Relaxed surfaces of LaGaSe2 (R-3m)

Miller indices refer to the conventional cell with roughly a = 4.3 Å, c = 21.6 Å. A slab's termination, or an adsorbate's site, needn't be the most stable one. Unless it was free, the lattice is the bulk crystal's, which may come from another functional.

A (0001) slab (4 Ga, 4 La and 8 Se atoms), relaxed in r2SCAN:
16
Lattice="4.3679 0 0 0 7.5653 0 0 0 30.019" pbc="T T F"
Ga 0 0.3 8.158
Se 2.184 6.557 9.634
Se 0 2.396 9.855
La 0 5.077 11.182
La 2.184 1.296 11.569
Se 2.184 3.983 12.919
Se 0 7.398 13.104
Ga 2.184 6.166 14.722
Ga 0 2.661 15.296
Se 2.184 1.428 16.915
Se 0 4.843 17.1
La 0 7.53 18.45
La 2.184 3.75 18.837
Se 2.184 6.43 20.164
Se 0 2.27 20.385
Ga 2.184 0.961 21.861

A (0001) slab (2 Ga, 2 La and 4 Se atoms), relaxed in r2SCAN with the first 4 atoms held:
8
Lattice="4.3679 0 0 -2.1839 3.7827 0 0 0 28.0889" pbc="T T F"
La 2.184 1.261 11.415
Se 0 0 13.079
Ga 0 2.522 15.009
Se 2.184 1.261 16.94
Ga 0 0 8.091
Se 0 2.522 9.545
La 0 0 18.775
Se 0 2.522 20.206
